Relaxed point defects in Ag2HgGeTeSe3 (Cm)

Each is one defect in a periodic cell, named by the atoms that it adds and removes. Nearby atoms may have rearranged, and its site needn't be the most stable one. Unless it was free, the lattice is the bulk crystal's, which may come from another functional.

One interstitial Zn atom (Ag12Ge6Hg6Se18Te6Zn, charge +2), relaxed in r2SCAN+rVV10:
49
Lattice="8.4717 -4.1739 -6.0052 4.3979 -8.3478 6.0854 -4.3979 -8.3478 -6.0854" pbc="T T T"
Hg 5.964 -12.508 -9.129
Se 4.208 -8.314 -7.832
Te 3.784 -12.467 -7.448
Ag 4.655 -14.777 -6.23
Ag -0.002 -10.667 -6.186
Ag 4.39 -6.462 -6.058
Ag 4.18 -10.14 -5.992
Se 2.316 -15.02 -4.793
Se 2.144 -6.272 -4.663
Se 6.442 -18.897 -4.569
Se 6.646 -14.496 -4.644
Se -2.172 -10.545 -4.642
Se -2.228 -6.049 -4.586
Se 6.466 -5.91 -4.624
Se 6.274 -10.538 -4.414
Se 1.97 -10.12 -4.445
Hg 1.301 -13.309 -3.216
Ge 6.438 -12.622 -3.218
Ge 10.494 -8.291 -3.159
Ge 1.842 -8.087 -3.182
Ge 10.551 -16.66 -3.085
Zn 4.002 -10.57 -3.141
Ge 6.235 -4.075 -3.11
Hg 6.21 -16.695 -3.042
Hg 10.57 -12.582 -3.041
Hg 1.792 -4.158 -3.027
Hg 6.317 -7.857 -2.879
Se 4.308 -12.765 -2.11
Se -0.064 -8.091 -1.803
Se 4.276 -4.265 -1.786
Se 8.62 -8.438 -1.705
Te 8.322 -12.5 -1.451
Te -0.408 -12.196 -1.513
Te 3.921 -8.391 -1.515
Te 3.972 -16.632 -1.449
Te -0.4 -3.99 -1.403
Ag 4.424 -10.971 -0.198
Ag 0.134 -14.492 -0.089
Ag 0.223 -1.605 -0.069
Ag 0.404 -9.83 -0.004
Ag 4.346 -14.25 0.111
Ag 0.054 -6.27 0.064
Ag 4.471 -6 0.137
Ag 8.676 -10.278 0.182
Se 2.363 -10.617 1.438
Se 6.413 -10.336 1.439
Se 2.208 -6.056 1.465
Ge 6.411 -8.463 2.895
Se 4.49 -8.113 4.236

One interstitial Zn atom (Ag12Ge6Hg6Se18Te6Zn), loosely relaxed in r2SCAN+rVV10:
49
Lattice="8.4717 -4.1739 -6.0052 4.3979 -8.3478 6.0854 -4.3979 -8.3478 -6.0854" pbc="T T T"
Ge 1.996 -12.476 -9.124
Hg 5.966 -12.454 -9.147
Se 4.115 -8.393 -8.125
Te 3.909 -12.345 -7.326
Ag 4.303 -14.704 -6.003
Ag 4.403 -9.873 -5.992
Ag 4.403 -6.92 -5.988
Zn 6.633 -8.365 -5.882
Ag -0.009 -10.573 -5.694
Se 2.061 -14.772 -4.571
Se -2.37 -10.594 -4.598
Se 2.196 -6.457 -4.572
Se 6.489 -18.946 -4.515
Se 6.421 -14.476 -4.52
Se 2.208 -10.199 -4.491
Se 6.405 -10.487 -4.411
Se 6.394 -6.227 -4.422
Hg 2.513 -4.058 -3.374
Hg 5.791 -16.726 -3.32
Ge 6.267 -12.587 -3.083
Ge 1.961 -8.307 -3.058
Ge 10.436 -8.323 -3.058
Hg 1.893 -12.532 -3.049
Hg 10.3 -12.511 -3.032
Hg 6.206 -8.344 -2.671
Te -0.129 -4.23 -1.952
Se -0.051 -8.318 -1.818
Se 4.3 -12.627 -1.734
Se 4.463 -3.972 -1.607
Te -0.397 -12.498 -1.5
Se 8.626 -8.407 -1.515
Te 3.82 -16.783 -1.404
Te 8.185 -12.801 -1.278
Te 3.852 -8.29 -1.268
Ag 0 -2.047 -0.172
Ag 0.134 -14.84 -0.115
Ag 0.053 -6.372 -0.083
Ag 4.524 -14.505 0.032
Ag 4.431 -10.73 -0.019
Ag 8.816 -10.51 0.034
Ag 0.088 -10.183 -0.048
Ag 4.338 -5.907 0.084
Se 2.221 -14.455 1.338
Se 2.196 -10.569 1.381
Se 6.514 -10.126 1.398
Se 2.102 -6.052 1.505
Ge 2.027 -12.522 2.726
Ge 6.264 -8.311 2.96
Se 4.287 -8.391 4.252

One interstitial Zn atom (Ag12Ge6Hg6Se18Te6Zn, charge +1, atomic moments summing to 0.6 μB), relaxed in r2SCAN+rVV10:
49
Lattice="8.4717 -4.1739 -6.0052 4.3979 -8.3478 6.0854 -4.3979 -8.3478 -6.0854" pbc="T T T"
Hg 5.917 -12.528 -9.107
Se 4.16 -8.277 -7.849
Te 3.751 -12.523 -7.418
Ag -0.024 -10.673 -6.25
Ag 4.607 -14.837 -6.099
Ag 4.239 -10.155 -6.087
Ag 4.42 -6.47 -6.03
Se 2.28 -14.936 -4.74
Se 6.674 -14.484 -4.636
Se -2.105 -10.574 -4.585
Se 2.161 -6.245 -4.642
Se -2.211 -6.077 -4.553
Se 6.502 -5.921 -4.613
Se 6.504 -18.901 -4.54
Se 2.013 -10.151 -4.5
Se 6.281 -10.526 -4.422
Hg 1.285 -12.807 -3.553
Ge 6.427 -12.616 -3.197
Ge 1.832 -8.098 -3.187
Hg 6.107 -16.685 -3.09
Ge 10.523 -16.677 -3.065
Hg 10.489 -12.596 -3.078
Zn 4.048 -10.525 -3.141
Ge 10.49 -8.326 -3.109
Hg 1.683 -4.094 -3.106
Ge 6.21 -4.087 -3.096
Hg 6.243 -7.893 -2.903
Se 4.29 -12.735 -2.108
Se -0.076 -8.182 -1.795
Se 4.229 -4.289 -1.823
Se 8.581 -8.401 -1.711
Te -0.431 -12.328 -1.455
Te 3.889 -8.418 -1.467
Te 3.947 -16.585 -1.395
Te 8.297 -12.488 -1.413
Te -0.433 -4.005 -1.374
Ag 0.204 -14.638 -0.122
Ag 4.536 -11.019 -0.123
Ag 0.454 -9.974 -0.056
Ag 0.093 -6.317 0.001
Ag 0.311 -1.633 -0.017
Ag 4.365 -14.159 0.143
Ag 4.456 -5.958 0.148
Ag 8.778 -10.217 0.157
Se 2.404 -10.644 1.453
Se 6.511 -10.285 1.46
Se 2.191 -6.084 1.479
Ge 6.4 -8.382 2.907
Se 4.45 -8.213 4.225
